Relaxed structures from a DFT study of Si2H6 adsorbed on bare CoSi2(111), ending in a Si-Co-Si trilayer

They can include metastable forms and reference structures, such as a clean host or a free molecule. Learned potentials proposed many of the starting structures, and made any amorphous part.

A slab (Co27H6Si56), relaxed in r2SCAN+rVV10 with the first 27 atoms held:
89
Lattice="11.2586 0 0 -5.6293 9.7502 0 0 0 29" pbc="T T F"
Si 0 0 5
Si 3.753 0 5
Si 7.506 0 5
Si -1.876 3.25 5
Si 1.876 3.25 5
Si 5.629 3.25 5
Si -3.753 6.5 5
Si 0 6.5 5
Si 3.753 6.5 5
Co 0 2.167 5.766
Co 3.753 2.167 5.766
Co 7.506 2.167 5.766
Co -1.876 5.417 5.766
Co 1.876 5.417 5.766
Co 5.629 5.417 5.766
Co -3.753 8.667 5.766
Co 0 8.667 5.766
Co 3.753 8.667 5.766
Si 1.876 1.083 6.532
Si 5.629 1.083 6.532
Si 9.382 1.083 6.532
Si 0 4.333 6.532
Si 3.753 4.333 6.532
Si 7.506 4.333 6.532
Si -1.876 7.583 6.532
Si 1.876 7.583 6.532
Si 5.629 7.583 6.532
Si 0.002 2.164 8.043
Si 3.761 2.167 8.044
Si 7.514 2.165 8.04
Si -1.872 5.41 8.041
Si 1.883 5.413 8.041
Si 5.637 5.411 8.04
Si -3.748 8.661 8.044
Si 0.008 8.663 8.044
Si 3.76 8.663 8.041
Co 1.881 1.082 8.841
Co 5.639 1.083 8.841
Co 9.386 1.08 8.844
Co 0.004 4.33 8.842
Co 3.76 4.332 8.845
Co 7.511 4.328 8.845
Co -1.871 7.577 8.843
Co 1.884 7.58 8.844
Co 5.635 7.577 8.844
Si -1.872 3.245 9.639
Si 1.881 3.25 9.63
Si 5.635 3.249 9.64
Si -3.748 6.494 9.636
Si 0.006 6.496 9.631
Si 3.758 6.497 9.64
Si -5.625 9.745 9.627
Si -1.869 9.747 9.618
Si 1.882 9.746 9.636
Si 1.884 1.078 11.139
Si 5.642 1.08 11.136
Si 9.39 1.077 11.138
Si 0.008 4.327 11.137
Si 3.765 4.327 11.14
Si 7.515 4.326 11.14
Si -1.868 7.574 11.14
Si 1.889 7.575 11.138
Si 5.638 7.573 11.138
Co -1.869 3.244 11.937
Co 1.885 3.244 11.923
Co 5.639 3.244 11.938
Co -3.744 6.492 11.932
Co 0.008 6.494 11.925
Co 3.763 6.493 11.937
Co -5.622 9.743 11.919
Co -1.868 9.745 11.906
Co 1.885 9.743 11.932
Si 0.006 2.162 12.584
Si 3.758 2.159 12.583
Si 7.511 2.16 12.596
Si -1.869 5.414 12.593
Si 1.881 5.412 12.587
Si 5.635 5.413 12.596
Si -3.746 8.663 12.576
Si 0.004 8.662 12.571
Si 3.759 8.662 12.589
H 1.749 1.19 15.068
H -1.694 7.752 15.182
H 5.069 0.077 15.675
Si -1.638 8.904 16.12
Si 1.939 0.277 16.226
H -4.812 9.053 16.248
H 1.889 1.088 17.471
H -1.292 8.39 17.472

A slab (Co27H6Si56), relaxed in r2SCAN+rVV10 with the first 27 atoms held:
89
Lattice="11.2586 0 0 -5.6293 9.7502 0 0 0 29" pbc="T T F"
Si 0 0 5
Si 3.753 0 5
Si 7.506 0 5
Si -1.876 3.25 5
Si 1.876 3.25 5
Si 5.629 3.25 5
Si -3.753 6.5 5
Si 0 6.5 5
Si 3.753 6.5 5
Co 0 2.167 5.766
Co 3.753 2.167 5.766
Co 7.506 2.167 5.766
Co -1.876 5.417 5.766
Co 1.876 5.417 5.766
Co 5.629 5.417 5.766
Co -3.753 8.667 5.766
Co 0 8.667 5.766
Co 3.753 8.667 5.766
Si 1.876 1.083 6.532
Si 5.629 1.083 6.532
Si 9.382 1.083 6.532
Si 0 4.333 6.532
Si 3.753 4.333 6.532
Si 7.506 4.333 6.532
Si -1.876 7.583 6.532
Si 1.876 7.583 6.532
Si 5.629 7.583 6.532
Si 0.001 2.159 8.028
Si 3.748 2.155 8.039
Si 7.518 2.158 8.04
Si -1.873 5.407 8.043
Si 1.878 5.407 8.041
Si 5.629 5.418 8.049
Si -3.751 8.689 8.034
Si -0.007 8.67 8.037
Si 3.765 8.67 8.036
Co 5.635 1.079 8.838
Co 7.509 4.326 8.842
Co -1.885 7.587 8.827
Co 1.879 7.579 8.833
Co 5.645 7.602 8.844
Co 1.868 1.093 8.863
Co 9.396 1.073 8.852
Co 0.012 4.318 8.852
Co 3.746 4.322 8.859
Si 3.752 0.004 9.636
Si 7.51 0.008 9.63
Si 5.633 3.244 9.638
Si 9.384 3.242 9.636
Si -3.751 6.496 9.631
Si -0.004 6.499 9.567
Si 3.763 6.503 9.577
Si 0.008 0.004 9.68
Si 1.879 3.248 9.677
Si 5.643 1.074 11.126
Si 9.387 1.068 11.136
Si 0.004 4.335 11.139
Si 7.509 4.324 11.136
Si -1.874 7.582 11.111
Si 1.873 7.62 11.118
Si 5.652 7.607 11.136
Si 1.875 1.084 11.152
Si 3.748 4.316 11.159
Co 0.005 6.508 11.844
Co 3.765 6.515 11.849
Co 7.516 0.004 11.943
Co -1.867 3.24 11.937
Co 5.623 3.243 11.94
Co -3.751 6.503 11.93
Co -1.885 9.748 11.934
Co 0.016 0.003 12.085
Co 1.869 3.238 12.086
Si -0.034 2.172 12.541
Si 1.89 5.487 12.535
Si 3.792 2.131 12.58
Si 7.499 2.18 12.606
Si -1.877 5.419 12.558
Si 5.635 5.413 12.552
Si -3.709 8.638 12.585
Si -0.007 8.674 12.57
Si 3.732 8.65 12.552
H 1.913 5.424 14.188
Si 1.786 3.716 14.251
Si 0.015 0.077 14.432
H 10.05 0.688 15.036
H 1.158 0.883 14.994
H 0.542 3.784 15.062
H 5.786 8.486 15.078
H 2.937 3.589 15.183

A slab (Co27H6Si56), relaxed in rev-vdW-DF2 with the first 27 atoms held:
89
Lattice="11.3464 0 0 -5.6732 9.8263 0 0 0 29.2262" pbc="T T F"
Si 0 0 5.039
Si 3.782 0 5.039
Si 7.564 0 5.039
Si -1.891 3.275 5.039
Si 1.891 3.275 5.039
Si 5.673 3.275 5.039
Si -3.782 6.551 5.039
Si 0 6.551 5.039
Si 3.782 6.551 5.039
Co 0 2.184 5.811
Co 3.782 2.184 5.811
Co 7.565 2.184 5.811
Co -1.891 5.459 5.811
Co 1.891 5.459 5.811
Co 5.673 5.459 5.811
Co -3.782 8.735 5.811
Co 0 8.735 5.811
Co 3.782 8.735 5.811
Si 1.891 1.091 6.583
Si 5.673 1.091 6.583
Si 9.455 1.091 6.583
Si 0 4.367 6.583
Si 3.782 4.367 6.583
Si 7.564 4.367 6.583
Si -1.891 7.642 6.583
Si 1.891 7.642 6.583
Si 5.673 7.642 6.583
Si 0.004 2.179 8.101
Si 3.785 2.181 8.102
Si 7.571 2.181 8.102
Si -1.887 5.453 8.104
Si 1.896 5.454 8.104
Si 5.678 5.456 8.102
Si -3.78 8.733 8.103
Si 0.005 8.734 8.106
Si 3.789 8.734 8.103
Co 1.893 1.09 8.916
Co 5.678 1.092 8.915
Co 9.462 1.091 8.917
Co 0.004 4.36 8.915
Co 3.788 4.363 8.917
Co 7.569 4.362 8.918
Co -1.889 7.64 8.914
Co 1.898 7.64 8.914
Co 5.677 7.641 8.916
Si -1.887 3.272 9.731
Si 1.896 3.272 9.728
Si 5.678 3.273 9.73
Si -3.779 6.547 9.723
Si 0.005 6.546 9.712
Si 3.788 6.547 9.724
Si -5.669 9.823 9.73
Si -1.887 9.825 9.719
Si 1.897 9.825 9.721
Si 1.899 1.087 11.232
Si 5.684 1.089 11.23
Si 9.467 1.087 11.233
Si 0.009 4.358 11.23
Si 3.793 4.36 11.232
Si 7.574 4.36 11.233
Si -1.884 7.636 11.232
Si 1.903 7.638 11.232
Si 5.682 7.637 11.232
Co -1.882 3.27 12.046
Co 1.899 3.269 12.041
Co 5.682 3.27 12.044
Co -3.774 6.545 12.034
Co 0.008 6.545 12.019
Co 3.79 6.545 12.035
Co -5.665 9.821 12.045
Co -1.884 9.822 12.027
Co 1.901 9.823 12.031
Si 0.006 2.181 12.736
Si 3.788 2.179 12.731
Si 7.569 2.179 12.733
Si -1.884 5.458 12.725
Si 1.895 5.456 12.719
Si 5.678 5.457 12.73
Si -3.776 8.73 12.727
Si 0.006 8.731 12.71
Si 3.785 8.73 12.731
H -2.027 7.588 15.186
H 1.847 7.694 15.207
H 0.847 5.617 15.97
Si 0.968 7.081 16.25
H -1.045 9.566 16.2
Si -1.159 8.079 16.3
H 1.627 7.259 17.58
H -1.824 7.737 17.595

A slab (Co27H6Si56), relaxed in vdW-DF2 with the first 27 atoms held:
89
Lattice="11.6053 0 0 -5.8027 10.0505 0 0 0 29.8932" pbc="T T F"
Si 0 0 5.154
Si 3.869 0 5.154
Si 7.737 0 5.154
Si -1.934 3.35 5.154
Si 1.934 3.35 5.154
Si 5.802 3.35 5.154
Si -3.869 6.7 5.154
Si 0 6.7 5.154
Si 3.869 6.7 5.154
Co 0 2.234 5.944
Co 3.869 2.234 5.944
Co 7.737 2.234 5.944
Co -1.934 5.584 5.944
Co 1.934 5.584 5.944
Co 5.802 5.584 5.944
Co -3.869 8.934 5.944
Co 0 8.934 5.944
Co 3.869 8.934 5.944
Si 1.934 1.116 6.733
Si 5.802 1.116 6.733
Si 9.671 1.116 6.733
Si 0 4.466 6.733
Si 3.869 4.466 6.733
Si 7.737 4.466 6.733
Si -1.934 7.817 6.733
Si 1.934 7.817 6.733
Si 5.802 7.817 6.733
Si 0.005 2.229 8.279
Si 3.872 2.23 8.281
Si 7.743 2.23 8.281
Si -1.93 5.578 8.282
Si 1.939 5.579 8.282
Si 5.808 5.58 8.281
Si -3.865 8.931 8.281
Si 0.005 8.931 8.283
Si 3.875 8.932 8.281
Co 1.937 1.114 9.125
Co 5.808 1.115 9.124
Co 9.678 1.114 9.125
Co 0.005 4.46 9.124
Co 3.874 4.463 9.126
Co 7.741 4.462 9.126
Co -1.932 7.814 9.123
Co 1.941 7.814 9.123
Co 5.807 7.814 9.126
Si -1.93 3.346 9.971
Si 1.939 3.346 9.97
Si 5.807 3.347 9.972
Si -3.865 6.696 9.967
Si 0.005 6.696 9.957
Si 3.874 6.697 9.968
Si -5.798 10.047 9.971
Si -1.93 10.048 9.963
Si 1.94 10.048 9.964
Si 1.943 1.109 11.5
Si 5.814 1.111 11.5
Si 9.684 1.111 11.501
Si 0.011 4.457 11.5
Si 3.88 4.459 11.502
Si 7.748 4.459 11.502
Si -1.925 7.81 11.5
Si 1.947 7.811 11.501
Si 5.813 7.811 11.502
Co -1.924 3.343 12.329
Co 1.944 3.342 12.326
Co 5.812 3.344 12.329
Co -3.86 6.694 12.322
Co 0.009 6.693 12.309
Co 3.878 6.694 12.324
Co -5.794 10.044 12.329
Co -1.927 10.046 12.317
Co 1.947 10.047 12.318
Si 1.937 5.579 13.047
Si 0.006 8.933 13.035
Si 0.005 2.231 13.059
Si 3.874 2.229 13.057
Si 7.74 2.23 13.057
Si -1.928 5.581 13.052
Si 5.807 5.58 13.056
Si -3.863 8.93 13.055
Si 3.871 8.929 13.058
H -2.037 7.728 15.727
H 1.785 7.835 15.825
H 0.84 5.736 16.532
Si 0.928 7.185 16.847
Si -1.23 8.152 16.898
H -1.137 9.633 16.893
H -1.94 7.727 18.13
H 1.581 7.342 18.171

A slab (Co27H6Si56), relaxed in rev-vdW-DF2 with the first 27 atoms held:
89
Lattice="11.3464 0 0 -5.6732 9.8263 0 0 0 29.2262" pbc="T T F"
Si 0 0 5.039
Si 3.782 0 5.039
Si 7.564 0 5.039
Si -1.891 3.275 5.039
Si 1.891 3.275 5.039
Si 5.673 3.275 5.039
Si -3.782 6.551 5.039
Si 0 6.551 5.039
Si 3.782 6.551 5.039
Co 0 2.184 5.811
Co 3.782 2.184 5.811
Co 7.565 2.184 5.811
Co -1.891 5.459 5.811
Co 1.891 5.459 5.811
Co 5.673 5.459 5.811
Co -3.782 8.735 5.811
Co 0 8.735 5.811
Co 3.782 8.735 5.811
Si 1.891 1.091 6.583
Si 5.673 1.091 6.583
Si 9.455 1.091 6.583
Si 0 4.367 6.583
Si 3.782 4.367 6.583
Si 7.564 4.367 6.583
Si -1.891 7.642 6.583
Si 1.891 7.642 6.583
Si 5.673 7.642 6.583
Si 0.002 2.175 8.09
Si 3.776 2.172 8.101
Si 7.576 2.175 8.103
Si -1.888 5.45 8.105
Si 1.893 5.45 8.105
Si 5.673 5.461 8.112
Si -0.01 8.738 8.098
Si 3.797 8.738 8.097
Si -3.78 8.759 8.095
Co 1.883 1.103 8.94
Co 5.678 1.088 8.91
Co 9.471 1.08 8.925
Co 0.012 4.351 8.924
Co 3.775 4.355 8.932
Co 7.566 4.36 8.915
Co -1.902 7.647 8.898
Co 1.894 7.641 8.901
Co 5.693 7.662 8.915
Si 3.782 0.003 9.724
Si 7.568 0.01 9.714
Si 5.676 3.268 9.726
Si 9.456 3.266 9.721
Si -3.78 6.546 9.72
Si -0.004 6.55 9.652
Si 3.794 6.555 9.659
Si 0.009 0.003 9.769
Si 1.893 3.274 9.767
Si 5.687 1.082 11.217
Si 9.462 1.072 11.229
Si 0.006 4.369 11.232
Si 7.568 4.356 11.228
Si -1.885 7.638 11.202
Si 1.886 7.685 11.2
Si 5.695 7.667 11.228
Si 1.888 1.093 11.252
Si 3.774 4.348 11.253
Co 0.01 6.558 11.948
Co 3.793 6.566 11.947
Co 7.574 0.008 12.048
Co -1.883 3.265 12.037
Co 5.666 3.269 12.045
Co -3.78 6.552 12.037
Co -1.898 9.822 12.039
Co 1.882 3.265 12.201
Co -5.658 9.825 12.2
Si 3.823 2.146 12.711
Si -0.038 2.188 12.663
Si 7.556 2.198 12.741
Si -1.889 5.461 12.693
Si 1.908 5.537 12.658
Si 5.676 5.456 12.686
Si -3.735 8.701 12.714
Si -0.004 8.74 12.706
Si 3.755 8.713 12.685
H 1.936 5.448 14.337
Si 1.794 3.743 14.387
Si 0.017 0.075 14.563
H 1.174 0.878 15.121
H 10.134 0.699 15.165
H 0.534 3.814 15.193
H 5.819 8.547 15.207
H 2.948 3.588 15.327

A slab (Co27H6Si56), relaxed in vdW-DF2 with the first 27 atoms held:
89
Lattice="11.6053 0 0 -5.8027 10.0505 0 0 0 29.8932" pbc="T T F"
Si 0 0 5.154
Si 3.869 0 5.154
Si 7.737 0 5.154
Si -1.934 3.35 5.154
Si 1.934 3.35 5.154
Si 5.802 3.35 5.154
Si -3.869 6.7 5.154
Si 0 6.7 5.154
Si 3.869 6.7 5.154
Co 0 2.234 5.944
Co 3.869 2.234 5.944
Co 7.737 2.234 5.944
Co -1.934 5.584 5.944
Co 1.934 5.584 5.944
Co 5.802 5.584 5.944
Co -3.869 8.934 5.944
Co 0 8.934 5.944
Co 3.869 8.934 5.944
Si 1.934 1.116 6.733
Si 5.802 1.116 6.733
Si 9.671 1.116 6.733
Si 0 4.466 6.733
Si 3.869 4.466 6.733
Si 7.737 4.466 6.733
Si -1.934 7.817 6.733
Si 1.934 7.817 6.733
Si 5.802 7.817 6.733
Si 0.002 2.225 8.264
Si 3.859 2.219 8.281
Si 7.757 2.22 8.286
Si -1.924 5.57 8.287
Si 1.938 5.579 8.285
Si 5.801 5.589 8.297
Si -0.012 8.935 8.276
Si 3.887 8.934 8.273
Si -3.863 8.965 8.274
Co 5.808 1.112 9.111
Co 9.697 1.098 9.139
Co 0.02 4.447 9.133
Co 3.86 4.452 9.142
Co 7.741 4.458 9.121
Co -1.946 7.817 9.1
Co 1.937 7.819 9.097
Co 5.826 7.841 9.128
Co 1.921 1.133 9.168
Si 7.74 0.011 9.94
Si -0.002 6.7 9.881
Si 3.879 6.706 9.888
Si 5.809 3.342 9.956
Si 9.674 3.34 9.952
Si 1.94 3.353 10.034
Si -3.865 6.693 9.956
Si -5.79 10.049 10.033
Si -1.932 10.049 9.953
Si 1.926 7.873 11.446
Si 1.925 1.128 11.544
Si 5.821 1.102 11.476
Si 9.695 1.088 11.503
Si 3.86 4.443 11.524
Si 0.014 4.466 11.499
Si 7.745 4.453 11.497
Si -1.92 7.805 11.462
Si 5.824 7.851 11.505
Co 0.02 6.705 12.226
Co 3.874 6.716 12.224
Co 7.754 0.014 12.315
Co -1.917 3.335 12.313
Co 5.795 3.34 12.319
Co -3.865 6.7 12.316
Co -1.939 10.043 12.309
Co 1.928 3.354 12.559
Co -5.785 10.047 12.581
Si -0.038 2.241 12.985
Si 3.919 2.186 13.024
Si -1.933 5.586 13.013
Si 5.807 5.576 13
Si 1.952 5.677 12.972
Si -3.805 8.89 13.029
Si 0.001 8.941 13.021
Si 3.825 8.903 12.999
Si 7.725 2.255 13.055
H 1.972 5.572 14.714
Si 1.896 3.923 14.798
Si -0.006 0.031 15.015
H 10.384 0.674 15.591
H 1.155 0.782 15.587
H 0.667 3.888 15.63
H 5.868 8.716 15.609
H 3.078 3.765 15.683
